Relaxed structures from a DFT study of these cases:
- HfCl4 adsorbed on a full inhibitor layer of butylamine (bound by BuNH2 + OH* → C4H10N* + H2O; 4.2 per nm²) on amorphous HfO2 with 6.7 OH per nm²
- the reaction HfCl4 → HfCl3* + Cl* at a full inhibitor layer of butylamine (bound by BuNH2 + OH* → C4H10N* + H2O; 4.2 per nm²) on amorphous HfO2 with 6.7 OH per nm²
- the reaction O-H* + HfCl4 → O-HfCl3* + HCl at a full inhibitor layer of butylamine (bound by BuNH2 + OH* → C4H10N* + H2O; 4.2 per nm²) on amorphous HfO2 with 6.7 OH per nm²
- the reaction [C4H10N]* + HfCl4 → Cl* + [C4H10N]HfCl3 at a full inhibitor layer of butylamine (bound by BuNH2 + OH* → C4H10N* + H2O; 4.2 per nm²) on amorphous HfO2 with 6.7 OH per nm²
- HfCl4 adsorbed on a full inhibitor layer of butylamine (bound by BuNH2 + OH* → C4H10N* + H2O; 4.2 per nm²), less one molecule per cell, on amorphous HfO2 with 6.7 OH per nm²
- the reaction HfCl4 → HfCl3* + Cl* at a full inhibitor layer of butylamine (bound by BuNH2 + OH* → C4H10N* + H2O; 4.2 per nm²), less one molecule per cell, on amorphous HfO2 with 6.7 OH per nm²
- the reaction [C4H10N]* + HfCl4 → Cl* + [C4H10N]HfCl3 at a full inhibitor layer of butylamine (bound by BuNH2 + OH* → C4H10N* + H2O; 4.2 per nm²), less one molecule per cell, on amorphous HfO2 with 6.7 OH per nm²
- the reaction O-H* + HfCl4 → O-HfCl3* + HCl at a full inhibitor layer of butylamine (bound by BuNH2 + OH* → C4H10N* + H2O; 4.2 per nm²), less one molecule per cell, on amorphous HfO2 with 6.7 OH per nm²

They can include metastable forms and reference structures, such as a clean host or a free molecule. Learned potentials proposed many of the starting structures, and made any amorphous part.

A slab (C20Cl4H59Hf29N5O58), relaxed in r2SCAN+rVV10 with the first 49 atoms held:
175
Lattice="11.0452 0 0 -0.3012 10.8186 0 0 0 32.5" pbc="T T F"
H 3.936 6.808 6
O 4.147 7.473 6.655
H 0.503 1.544 7.021
H 2.618 3.776 7.005
O 1.034 0.885 7.479
O 1.971 3.436 7.627
H 6.892 8.544 7.691
O 1.544 9.102 7.869
O 9.528 8.735 8.066
Hf 3.057 7.979 8.209
H 4.377 10.627 8.22
O 2.018 6.307 8.3
O 4.565 9.685 8.312
O 6.901 8.257 8.61
Hf -0.088 9.996 8.559
O 10.165 4.413 8.75
Hf 2.333 1.742 8.914
O 4.261 1.958 8.916
Hf 1.026 4.792 8.981
H 6.879 6.044 8.958
O 9.872 0.572 9.287
O 6.962 5.309 9.578
O 7.571 2.533 9.751
Hf 8.725 8.243 9.782
O 1.72 0.124 9.932
Hf 5.617 9.168 10.042
O 1.548 3.061 10.13
Hf 8.717 4.309 10.109
O 3.958 7.954 10.117
Hf 5.618 2.347 10.356
O 9.403 6.454 10.389
O 10.53 9.066 10.431
O 5.564 0.263 10.567
Hf 8.797 1.012 10.78
O 7.66 9.826 10.836
O 0.983 5.385 10.872
O 5.046 4.194 10.951
O 6.887 7.56 10.973
O 9.74 2.813 11.216
Hf 6.206 5.764 11.69
O 1.466 8.172 11.661
Hf 0.733 10.249 11.7
Hf -0.152 6.857 11.828
Hf 0.517 3.438 11.92
O 7.726 4.499 11.956
O 4.279 2.079 12.061
O 6.846 1.814 12.203
Hf 3.387 7.977 12.179
O 5.192 9.052 12.168
O 9.962 0.194 12.262
O 1.002 1.498 12.359
O 4.188 6.126 12.356
O 2.794 10.191 12.526
Hf 5.153 0.295 12.639
O 10.269 5.038 12.57
Hf 4.037 3.961 12.815
O 9.397 8.12 12.782
Hf 7.371 8.674 12.768
O 2.069 4.042 13.165
O 6.798 6.84 13.483
O 6.697 10.45 13.508
Hf 7.478 3.14 13.571
O 5.799 4.302 13.62
O 0.429 9.931 13.726
O 0.392 6.862 13.89
Hf 10.768 1.075 13.993
O -0.078 3.165 14.189
O 2.968 8.127 14.241
O 8.841 1.745 14.309
O 4.436 0.073 14.54
Hf 10.241 5.152 14.545
Hf 10.125 8.624 14.728
O 8.291 4.713 14.82
Hf 2.225 10.09 14.763
O 3.834 2.857 14.899
O 7.928 8.735 14.893
O 6.488 1.92 14.964
O 1.529 1.257 15.105
Hf 1.843 3.345 15.125
H 5.819 4.745 15.054
Hf 7.882 0.153 15.168
O 3.257 5.314 15.175
Hf 7.47 6.604 15.411
Hf 1.872 6.838 15.377
O 9.6 10.533 15.381
O 9.481 6.839 15.539
O 0.756 5.049 15.793
O 0.931 8.612 15.83
Hf 4.83 1.475 15.939
O 5.942 5.152 15.985
Cl 5.446 7.992 16.374
O 6.463 0.201 16.688
N 2.99 10.732 16.791
Hf 4.137 4.947 16.929
H 3.618 9.986 17.105
H 7.139 2.741 17.274
N 2.452 3.517 17.294
O 2.766 6.573 17.32
H 6.114 10.321 17.351
H 2.817 2.595 17.516
H 1.773 1.05 17.631
H 9.81 5.803 17.645
N 5.095 2.948 17.691
H 7.432 5.375 17.74
H 0.334 9.843 17.716
N 7.755 6.342 17.781
C 2.408 0.214 17.932
H 9.055 1.069 17.851
H 9.226 2.831 17.946
H 2.897 7.255 17.989
C 6.504 2.92 18.143
H 0.459 3.427 18.072
C 9.137 6.304 18.347
C 1.455 3.781 18.366
H 9.492 7.333 18.416
H 1.665 8.972 18.437
Cl 8 9.366 18.44
C 1.155 9.942 18.426
C 9.25 1.904 18.528
H 4.531 2.705 18.506
H 6.831 3.901 18.529
H 1.358 4.861 18.499
H 3.026 0.544 18.779
N 5.037 5.813 18.845
Hf 6.308 7.639 18.787
H 6.511 0.916 18.914
H 10.268 1.773 18.895
H 5.726 5.081 19.02
C 6.789 1.916 19.247
Cl 4.456 9.173 19.209
H 1.801 2.011 19.521
H 9.48 4.554 19.546
C 8.256 1.926 19.686
C 1.879 3.088 19.659
H 3.128 5.422 19.743
C 9.256 5.612 19.712
H 2.943 3.286 19.834
C 0.601 10.232 19.82
H 0.569 0.456 19.876
C 4.125 5.769 20.039
H 0.194 6.401 19.99
H 10.741 9.642 19.96
H 6.151 2.143 20.111
H 8.303 5.646 20.246
H 8.433 1.058 20.326
H 8.445 2.81 20.304
H 3.985 6.782 20.426
C 10.342 6.227 20.6
H 0.032 3.386 20.714
H 9.464 8.226 20.659
C 1.107 3.476 20.904
H 4.536 3.826 20.905
H 1.907 8.9 20.916
H 2.467 10.564 20.909
C 1.573 9.94 20.956
H 1.293 4.529 21.12
C 4.682 4.886 21.15
Cl 6.667 7.524 21.123
H 5.764 5.042 21.211
C 9.938 7.505 21.323
H 10.626 5.497 21.357
H 10.81 7.979 21.777
H 1.105 10.101 21.929
H 1.201 1.585 21.961
C 1.487 2.627 22.109
H 9.223 7.286 22.116
H 2.566 2.648 22.278
H 2.997 5.042 22.492
C 4.081 5.192 22.516
H 4.244 6.253 22.732
H 1.002 2.984 23.019
H 4.559 3.278 23.427
C 4.702 4.344 23.617
H 5.778 4.527 23.682
H 4.265 4.569 24.591

A slab (C20Cl3H58Hf29N5O58), relaxed in r2SCAN+rVV10 with the first 49 atoms held:
173
Lattice="11.0452 0 0 -0.3012 10.8186 0 0 0 32.5" pbc="T T F"
H 3.936 6.808 6
O 4.147 7.473 6.655
H 0.503 1.544 7.021
H 2.618 3.776 7.005
O 1.034 0.885 7.479
O 1.971 3.436 7.627
H 6.892 8.544 7.691
O 1.544 9.102 7.869
O 9.528 8.735 8.066
Hf 3.057 7.979 8.209
H 4.377 10.627 8.22
O 2.018 6.307 8.3
O 4.565 9.685 8.312
O 6.901 8.257 8.61
Hf -0.088 9.996 8.559
O 10.165 4.413 8.75
Hf 2.333 1.742 8.914
O 4.261 1.958 8.916
Hf 1.026 4.792 8.981
H 6.879 6.044 8.958
O 9.872 0.572 9.287
O 6.962 5.309 9.578
O 7.571 2.533 9.751
Hf 8.725 8.243 9.782
O 1.72 0.124 9.932
Hf 5.617 9.168 10.042
O 1.548 3.061 10.13
Hf 8.717 4.309 10.109
O 3.958 7.954 10.117
Hf 5.618 2.347 10.356
O 9.403 6.454 10.389
O 10.53 9.066 10.431
O 5.564 0.263 10.567
Hf 8.797 1.012 10.78
O 7.66 9.826 10.836
O 0.983 5.385 10.872
O 5.046 4.194 10.951
O 6.887 7.56 10.973
O 9.74 2.813 11.216
Hf 6.206 5.764 11.69
O 1.466 8.172 11.661
Hf 0.733 10.249 11.7
Hf -0.152 6.857 11.828
Hf 0.517 3.438 11.92
O 7.726 4.499 11.956
O 4.279 2.079 12.061
O 6.846 1.814 12.203
Hf 3.387 7.977 12.179
O 5.192 9.052 12.168
O 10.004 0.191 12.224
O 1.027 1.507 12.351
O 4.186 6.124 12.355
Hf 5.143 0.277 12.632
O 10.271 5.04 12.582
O 2.811 10.2 12.554
Hf 4.027 3.959 12.803
O 9.402 8.117 12.822
Hf 7.384 8.675 12.76
O 2.064 4.052 13.148
O 6.767 6.853 13.468
O 6.713 10.448 13.471
Hf 7.458 3.153 13.571
O 5.775 4.301 13.656
O 0.458 9.915 13.725
O 0.393 6.869 13.9
Hf 10.796 1.089 13.964
O 8.861 1.794 14.231
O -0.05 3.173 14.211
O 3.017 8.11 14.236
O 4.522 0.011 14.573
Hf 10.247 5.155 14.563
O 3.817 2.793 14.814
O 8.278 4.716 14.835
Hf 10.16 8.621 14.793
Hf 2.245 10.097 14.782
O 7.879 8.697 14.913
H 5.647 5.048 15.047
Hf 7.908 0.173 15.123
O 1.562 1.231 15.101
O 6.542 1.851 15.082
Hf 1.841 3.378 15.139
O 3.18 5.208 15.208
O 9.593 10.547 15.243
Hf 7.503 6.625 15.36
Hf 1.916 6.827 15.352
O 9.505 6.816 15.591
O 0.742 5.063 15.82
O 0.988 8.638 15.833
Hf 4.781 1.524 15.892
O 5.794 5.507 15.943
H 9.249 2.701 16.839
N 3.119 10.761 16.824
H 7.184 3.299 16.928
O 6.703 10.575 16.891
Hf 4.102 4.934 17.047
H 3.791 10.033 17.09
O 2.945 6.757 17.178
N 2.412 3.474 17.31
H 9.203 1.042 17.474
N 5.211 2.985 17.541
H 2.705 2.555 17.629
N 7.309 7.184 17.558
H 1.733 0.807 17.69
C 9.476 2.073 17.707
H 10.561 2.06 17.836
H 6.397 6.819 17.848
Cl 9.605 9.24 17.841
C 6.62 3.325 17.86
H 3.038 7.41 17.88
C 2.594 0.213 18.018
H 8.364 5.372 18.015
H 0.441 3.874 18.051
H 1.069 9.285 18.1
H 6.684 4.357 18.225
H 9.286 6.844 18.203
Hf 7.214 9.291 18.221
H 4.757 2.733 18.421
C 1.483 3.968 18.372
C 8.305 6.409 18.368
H 1.642 5.04 18.52
H 3.166 0.822 18.735
H 6.975 1.384 18.66
Cl 4.947 8.766 18.835
C 1.76 9.81 18.756
C 7.243 2.413 18.899
C 8.764 2.541 18.971
H 2.59 9.138 18.971
N 4.384 5.379 19.055
H 9.032 3.582 19.175
H 1.498 2.168 19.545
H 5.04 4.724 19.479
C 1.692 3.236 19.686
H 9.121 1.953 19.82
C 7.922 6.431 19.847
H 3.175 6.937 19.773
H 0.629 0.104 19.943
H 6.808 2.622 19.884
H 10.722 7.056 19.917
H 2.747 3.327 19.979
H 7.034 5.807 19.991
C 3.678 6.037 20.143
H 7.599 7.447 20.123
C 1.101 10.157 20.089
H 0.566 9.274 20.445
Cl 7.598 10.2 20.399
H 2.874 5.391 20.526
H 10.803 3.516 20.554
H 9.391 5.033 20.581
C 0.795 3.753 20.802
H 0.86 4.844 20.845
C 9.021 6.031 20.823
H 2.86 0.741 20.934
C 10.175 7.026 20.863
H 5.28 7.178 21.016
H 9.801 8.034 21.055
H 2.916 9.867 21.238
C 2.102 10.593 21.156
C 4.546 6.431 21.33
H -0.156 6.775 21.65
H 5.111 5.554 21.674
H 8.576 5.955 21.82
H 3.033 7.748 22.094
H 1.63 10.676 22.137
H 0.999 2.08 22.164
C 1.133 3.162 22.163
H 2.173 3.367 22.432
C 3.714 6.982 22.482
H 0.496 3.579 22.945
H 3.075 6.186 22.883
H 5.164 8.412 23.212
C 4.569 7.577 23.591
H 5.263 6.835 23.993
H 3.96 7.946 24.417

A slab (C20Cl4H59Hf29N5O58), relaxed in r2SCAN+rVV10 with the first 49 atoms held:
175
Lattice="11.0452 0 0 -0.3012 10.8186 0 0 0 32.5" pbc="T T F"
H 3.936 6.808 6
O 4.147 7.473 6.655
H 0.503 1.544 7.021
H 2.618 3.776 7.005
O 1.034 0.885 7.479
O 1.971 3.436 7.627
H 6.892 8.544 7.691
O 1.544 9.102 7.869
O 9.528 8.735 8.066
Hf 3.057 7.979 8.209
H 4.377 10.627 8.22
O 2.018 6.307 8.3
O 4.565 9.685 8.312
O 6.901 8.257 8.61
Hf -0.088 9.996 8.559
O 10.165 4.413 8.75
Hf 2.333 1.742 8.914
O 4.261 1.958 8.916
Hf 1.026 4.792 8.981
H 6.879 6.044 8.958
O 9.872 0.572 9.287
O 6.962 5.309 9.578
O 7.571 2.533 9.751
Hf 8.725 8.243 9.782
O 1.72 0.124 9.932
Hf 5.617 9.168 10.042
O 1.548 3.061 10.13
Hf 8.717 4.309 10.109
O 3.958 7.954 10.117
Hf 5.618 2.347 10.356
O 9.403 6.454 10.389
O 10.53 9.066 10.431
O 5.564 0.263 10.567
Hf 8.797 1.012 10.78
O 7.66 9.826 10.836
O 0.983 5.385 10.872
O 5.046 4.194 10.951
O 6.887 7.56 10.973
O 9.74 2.813 11.216
Hf 6.206 5.764 11.69
O 1.466 8.172 11.661
Hf 0.733 10.249 11.7
Hf -0.152 6.857 11.828
Hf 0.517 3.438 11.92
O 7.726 4.499 11.956
O 4.279 2.079 12.061
O 6.846 1.814 12.203
Hf 3.387 7.977 12.179
O 5.192 9.052 12.168
O 9.973 0.195 12.245
O 1.01 1.505 12.361
O 4.181 6.128 12.368
O 2.796 10.186 12.521
Hf 5.135 0.29 12.636
O 10.266 5.037 12.553
Hf 4.03 3.944 12.815
O 9.382 8.118 12.793
Hf 7.362 8.693 12.764
O 2.071 4.099 13.214
O 6.771 6.858 13.457
O 6.687 10.462 13.513
Hf 7.445 3.14 13.579
O 5.782 4.313 13.635
O 0.426 9.936 13.716
O 0.403 6.868 13.879
Hf 10.759 1.076 13.984
O -0.064 3.151 14.191
O 8.828 1.747 14.284
O 2.972 8.141 14.264
O 4.411 0.135 14.526
Hf 10.261 5.128 14.523
Hf 10.127 8.623 14.73
O 3.815 2.859 14.846
O 8.302 4.692 14.808
Hf 2.224 10.108 14.764
O 7.857 8.699 14.921
O 6.503 1.921 15.04
O 1.52 1.246 15.122
Hf 7.848 0.166 15.185
Hf 1.87 3.329 15.193
H 5.734 4.893 15.19
Hf 7.505 6.565 15.318
O 9.561 10.512 15.336
Hf 1.838 6.855 15.39
O 3.279 5.434 15.508
O 9.512 6.806 15.531
O 0.771 5.043 15.738
O 0.893 8.669 15.82
Hf 4.801 1.512 15.963
O 5.935 5.382 16.04
O 6.355 0.007 16.631
N 3.029 10.736 16.829
H 8.896 1.728 16.942
H 7.193 3.184 17.111
H 3.671 9.99 17.117
Hf 4.172 5.112 17.265
N 2.342 3.508 17.411
H 9.226 8.618 17.432
H 5.963 10.256 17.416
H 1.532 0.708 17.528
N 7.566 7.3 17.498
N 5.15 3.088 17.597
H 6.726 7.875 17.593
H 8.642 0.164 17.806
H 2.79 2.662 17.761
H 0.434 4.334 17.761
H 10.158 1.027 17.937
C 9.077 1.166 17.872
Cl 2.078 6.796 17.898
O 4.924 6.896 17.879
H 1.475 9.846 17.949
C 1.986 10.813 17.875
C 6.577 3.2 18.013
H 10.232 6.487 18.011
H 0.551 2.619 18.137
H 7.328 6.501 18.086
C 1.078 3.581 18.214
C 8.705 7.989 18.162
H 4.656 2.802 18.443
H 6.769 4.176 18.492
H 6.515 1.164 18.693
C 9.666 7 18.794
H 8.293 8.65 18.927
C 6.988 2.1 18.986
C 8.496 1.909 19.064
H 8.975 2.888 19.148
H 3.232 1.386 19.243
C 2.777 0.384 19.261
H 9.079 6.244 19.329
H 0.106 8.477 19.258
Cl 5.754 9.488 19.459
H 3.27 10.522 19.579
C 1.232 3.923 19.694
N 4.124 5.11 19.671
H 1.521 4.975 19.77
Hf 4.797 7.176 19.756
C 10.623 7.669 19.777
H 0.832 1.006 19.946
H 3.127 5.182 19.858
H 8.748 1.363 19.978
H 6.6 2.326 19.981
H 10.204 4.357 20.03
H 0.354 6.952 20.049
H 2.022 3.313 20.144
C 1.649 0.357 20.284
H 4.242 3.077 20.303
H 0.939 10.162 20.319
H 10.678 2.741 20.53
C -0.042 3.785 20.515
H 5.705 4.039 20.497
C 4.621 4.073 20.588
Cl 6.803 6.463 20.813
H 9.213 8.952 20.861
Cl 2.969 7.934 21.104
C 9.975 8.193 21.052
H 9.494 7.384 21.606
C 2.096 0.763 21.68
H 2.489 1.784 21.692
H 10.731 8.639 21.703
C 0.135 4.285 21.943
H 2.887 0.099 22.037
C 4.244 4.303 22.046
H 0.478 5.323 21.957
H 3.152 4.287 22.136
H 6.907 3.284 22.196
H 4.561 5.308 22.348
H 1.272 0.718 22.395
H 0.873 3.683 22.479
H 10.243 4.234 22.5
H 4.636 2.261 22.62
C 4.868 3.269 22.982
C 6.378 3.423 23.141
H 6.63 4.419 23.51
H 6.773 2.69 23.846
H 4.395 3.352 23.965

A slab (C20Cl4H59Hf29N5O58), relaxed in r2SCAN+rVV10 with the first 49 atoms held:
175
Lattice="11.0452 0 0 -0.3012 10.8186 0 0 0 32.5" pbc="T T F"
H 3.936 6.808 6
O 4.147 7.473 6.655
H 0.503 1.544 7.021
H 2.618 3.776 7.005
O 1.034 0.885 7.479
O 1.971 3.436 7.627
H 6.892 8.544 7.691
O 1.544 9.102 7.869
O 9.528 8.735 8.066
Hf 3.057 7.979 8.209
H 4.377 10.627 8.22
O 2.018 6.307 8.3
O 4.565 9.685 8.312
O 6.901 8.257 8.61
Hf -0.088 9.996 8.559
O 10.165 4.413 8.75
Hf 2.333 1.742 8.914
O 4.261 1.958 8.916
Hf 1.026 4.792 8.981
H 6.879 6.044 8.958
O 9.872 0.572 9.287
O 6.962 5.309 9.578
O 7.571 2.533 9.751
Hf 8.725 8.243 9.782
O 1.72 0.124 9.932
Hf 5.617 9.168 10.042
O 1.548 3.061 10.13
Hf 8.717 4.309 10.109
O 3.958 7.954 10.117
Hf 5.618 2.347 10.356
O 9.403 6.454 10.389
O 10.53 9.066 10.431
O 5.564 0.263 10.567
Hf 8.797 1.012 10.78
O 7.66 9.826 10.836
O 0.983 5.385 10.872
O 5.046 4.194 10.951
O 6.887 7.56 10.973
O 9.74 2.813 11.216
Hf 6.206 5.764 11.69
O 1.466 8.172 11.661
Hf 0.733 10.249 11.7
Hf -0.152 6.857 11.828
Hf 0.517 3.438 11.92
O 7.726 4.499 11.956
O 4.279 2.079 12.061
O 6.846 1.814 12.203
Hf 3.387 7.977 12.179
O 5.192 9.052 12.168
O 9.971 0.18 12.259
O 4.158 6.103 12.338
O 0.98 1.494 12.358
O 2.816 10.168 12.514
Hf 5.152 0.3 12.637
O 10.302 5.002 12.598
Hf 3.982 4.014 12.702
O 9.399 8.074 12.748
Hf 7.378 8.69 12.731
O 2.091 3.835 13.268
O 6.703 10.464 13.447
O 6.694 6.868 13.452
Hf 7.387 3.089 13.685
O 5.634 4.14 13.721
O 0.445 9.902 13.718
O 0.38 6.84 13.876
Hf 10.808 1.09 14.02
O 8.852 1.753 14.235
O 3.024 8.101 14.229
O -0.049 3.147 14.391
O 4.353 0.289 14.514
Hf 10.209 5.099 14.577
Hf 10.154 8.567 14.719
Hf 2.235 10.11 14.719
O 8.231 4.689 14.801
O 7.962 8.729 14.785
Hf 7.924 0.109 15.11
O 1.631 1.238 15.09
H 5.602 4.971 15.092
O 6.556 1.807 15.227
O 3.222 5.063 15.224
Hf 7.427 6.675 15.347
Hf 1.911 6.803 15.339
Hf 1.91 3.393 15.394
O 9.645 10.5 15.352
O 9.447 6.803 15.592
O 0.749 5.101 15.807
O 0.906 8.51 15.836
O 5.772 5.466 15.952
O 3.914 2.814 16.205
Hf 4.927 1.084 16.267
O 6.126 10.292 16.339
H 6.192 9.324 16.596
N 2.949 10.391 16.752
H 7.719 2.888 16.971
Hf 4.136 4.834 17.127
O 2.983 6.671 17.134
N 6.83 7.718 17.093
H 3.466 9.592 17.116
H 0.935 10.782 17.301
H 8.471 8.969 17.415
H 9.942 1.354 17.512
H 8.385 0.476 17.567
H 5.989 7.431 17.576
H 9.026 3.83 17.667
N 2.193 3.878 17.683
C 1.93 10.777 17.759
C 8.105 3.282 17.916
H 7.133 5.197 17.872
H 2.867 7.209 17.922
H 0.508 5.103 18.001
C 7.751 8.394 18.014
H 2.426 0.987 18.088
H 2.458 2.992 18.117
C 9.133 1.014 18.166
H 9.1 6.757 18.297
H 5.719 2.751 18.5
N 5.692 3.774 18.5
C 7.094 4.276 18.455
C 1.263 4.583 18.595
H 7.207 9.136 18.614
Cl 5.227 0.745 18.692
H 1.462 8.913 18.686
H 9.544 0.27 18.849
H 5.769 6.255 18.811
C 8.441 2.156 18.883
C 8.553 7.47 18.926
H 4.343 8.113 18.862
C 1.904 9.874 18.98
H 0.048 2.874 19.077
N 4.81 6.047 19.107
H 1.798 5.355 19.165
H 10.134 8.895 19.187
H 2.93 9.689 19.301
H 7.538 1.777 19.363
H 7.457 4.572 19.467
C 0.607 3.659 19.602
H 7.875 6.889 19.561
C 4.269 7.323 19.627
H 9.069 2.547 19.686
H 0.493 0.096 19.773
C 9.53 8.233 19.818
H 3.205 7.173 19.85
H 9.827 4.721 20.083
C 1.128 10.486 20.15
H 2.667 1.463 20.244
H 1.39 3.153 20.171
H 10.231 7.523 20.268
H 8.136 9.761 20.535
Hf 5.352 4.433 20.557
C 10.752 4.405 20.583
H 6.029 7.957 20.683
H 4.484 9.914 20.748
H 0.835 9.691 20.841
C 2.212 0.731 20.913
H 0.213 5.329 20.886
C 4.961 7.821 20.89
C 8.847 9.028 20.926
H 3.027 0.293 21.487
Cl 5.729 2.28 21.464
Cl 3.229 4.704 21.522
C 4.386 9.1 21.47
H 9.573 9.572 21.533
H 1.566 1.271 21.608
H 9.988 2.624 21.584
H 8.297 8.357 21.591
H 3.313 8.959 21.65
H 4.896 7.046 21.659
C 10.435 3.591 21.831
Cl 7.054 5.45 21.855
H 0.305 3.395 22.394
H 9.738 4.116 22.485
H 6.142 9.68 22.597
C 5.079 9.496 22.767
H 4.651 10.41 23.182
H 4.991 8.708 23.518

A slab (C16ClH49Hf28N4O58), relaxed in r2SCAN+rVV10 with the first 49 atoms held:
156
Lattice="11.0452 0 0 -0.3012 10.8186 0 0 0 32.5" pbc="T T F"
H 3.936 6.808 6
O 4.147 7.473 6.655
H 0.503 1.544 7.021
H 2.618 3.776 7.005
O 1.034 0.885 7.479
O 1.971 3.436 7.627
H 6.892 8.544 7.691
O 1.544 9.102 7.869
O 9.528 8.735 8.066
Hf 3.057 7.979 8.209
H 4.377 10.627 8.22
O 2.018 6.307 8.3
O 4.565 9.685 8.312
O 6.901 8.257 8.61
Hf -0.088 9.996 8.559
O 10.165 4.413 8.75
Hf 2.333 1.742 8.914
O 4.261 1.958 8.916
Hf 1.026 4.792 8.981
H 6.879 6.044 8.958
O 9.872 0.572 9.287
O 6.962 5.309 9.578
O 7.571 2.533 9.751
Hf 8.725 8.243 9.782
O 1.72 0.124 9.932
Hf 5.617 9.168 10.042
O 1.548 3.061 10.13
Hf 8.717 4.309 10.109
O 3.958 7.954 10.117
Hf 5.618 2.347 10.356
O 9.403 6.454 10.389
O 10.53 9.066 10.431
O 5.564 0.263 10.567
Hf 8.797 1.012 10.78
O 7.66 9.826 10.836
O 0.983 5.385 10.872
O 5.046 4.194 10.951
O 6.887 7.56 10.973
O 9.74 2.813 11.216
Hf 6.206 5.764 11.69
O 1.466 8.172 11.661
Hf 0.733 10.249 11.7
Hf -0.152 6.857 11.828
Hf 0.517 3.438 11.92
O 7.726 4.499 11.956
O 4.279 2.079 12.061
O 6.846 1.814 12.203
Hf 3.387 7.977 12.179
O 5.192 9.052 12.168
O 9.964 0.172 12.261
O 0.985 1.481 12.347
O 4.166 6.11 12.329
O 2.805 10.178 12.54
Hf 5.152 0.296 12.631
O 10.293 5.024 12.584
Hf 4.01 4.015 12.724
O 9.39 8.086 12.777
Hf 7.368 8.679 12.754
O 2.096 3.868 13.186
O 6.697 6.872 13.463
O 6.684 10.451 13.493
Hf 7.443 3.11 13.636
O 5.712 4.186 13.66
O 0.441 9.9 13.722
O 0.379 6.863 13.887
Hf 10.796 1.067 13.998
O 8.858 1.725 14.25
O 3.017 8.112 14.236
O -0.06 3.145 14.261
O 4.413 0.194 14.531
Hf 10.218 5.125 14.565
Hf 10.145 8.587 14.737
O 8.265 4.677 14.816
O 7.932 8.736 14.845
Hf 2.236 10.096 14.757
H 5.69 4.89 15.035
Hf 7.922 0.115 15.141
O 1.597 1.206 15.089
O 6.577 1.837 15.144
O 3.182 5.177 15.108
Hf 1.866 3.355 15.246
Hf 1.901 6.804 15.339
Hf 7.436 6.635 15.384
O 9.632 10.512 15.392
O 3.879 2.841 15.627
O 9.465 6.814 15.582
O 0.736 5.072 15.796
O 0.943 8.588 15.848
O 5.822 5.348 15.925
Hf 4.943 1.258 16.134
O 6.258 10.582 16.677
N 3.129 10.503 16.826
H 6.203 9.643 16.947
Hf 4.099 4.783 16.964
H 3.663 9.665 17.068
O 2.92 6.585 17.151
N 6.931 7.479 17.229
H 10.593 3.101 17.332
N 2.225 3.588 17.439
H 1.478 0.08 17.541
H 8.531 8.791 17.581
H 2.614 2.703 17.757
H 6.291 6.894 17.766
C 2.193 10.783 17.935
H 9.31 6.487 18.023
H 2.842 7.042 17.992
C 7.9 8.084 18.14
H 8.288 2.562 18.202
H 0.863 4.985 18.2
Cl 5.255 2.612 18.268
C -0.006 3.021 18.336
H 2.759 0.92 18.407
H 0.348 1.987 18.426
C 1.189 3.964 18.41
H 1.772 8.798 18.578
N 4.695 5.563 18.803
C 8.816 7.059 18.815
H 4.631 7.665 18.894
H 7.391 8.687 18.908
C 2.194 9.713 19.012
H 9.043 1.319 19.207
C 8.754 2.374 19.174
H 10.417 8.44 19.171
H 9.654 4.327 19.333
H 3.231 9.5 19.3
C 9.963 3.277 19.378
H 1.605 3.958 19.428
H 5.221 4.929 19.394
H 8.195 6.348 19.376
C 4.427 6.791 19.533
C 9.87 7.672 19.731
H 3.359 6.865 19.823
H 7.986 2.534 19.933
H 10.608 6.905 19.993
H 0.386 10.389 19.974
C 1.407 10.108 20.26
H 10.385 3.121 20.378
H 2.378 1.356 20.495
H 6.306 6.876 20.568
C 5.24 6.953 20.81
H 5.265 9.1 20.845
H 8.589 9.076 20.804
H 1.306 9.227 20.901
C 9.294 8.268 21.012
C 2.351 0.42 21.057
H 3.381 0.17 21.325
H 5.01 6.121 21.488
C 4.965 8.28 21.508
H 8.76 7.501 21.58
H 3.884 8.39 21.658
H 10.076 8.673 21.656
H 1.801 0.61 21.98
H 6.764 8.338 22.716
C 5.682 8.413 22.844
H 5.468 9.371 23.319
H 5.374 7.623 23.532

A molecule (C4Cl3H10HfN), relaxed in r2SCAN+rVV10:
19
C4Cl3H10HfN
C 0.485 -2.735 0.664
C -0.378 -1.538 1.038
C -0.092 -0.319 0.169
C -0.956 0.875 0.535
N -0.633 2.039 -0.287
H 0.314 -3.031 -0.373
H 1.546 -2.5 0.769
H 0.269 -3.595 1.297
H -1.437 -1.802 0.948
H -0.213 -1.276 2.088
H -0.258 -0.576 -0.884
H 0.966 -0.045 0.272
H -2.013 0.611 0.409
H -0.811 1.117 1.596
H -1.243 2.824 -0.072
Hf 0.743 2.379 -1.667
Cl 0.387 4.577 -2.312
Cl 2.862 2.091 -0.74
Cl 0.461 0.904 -3.448
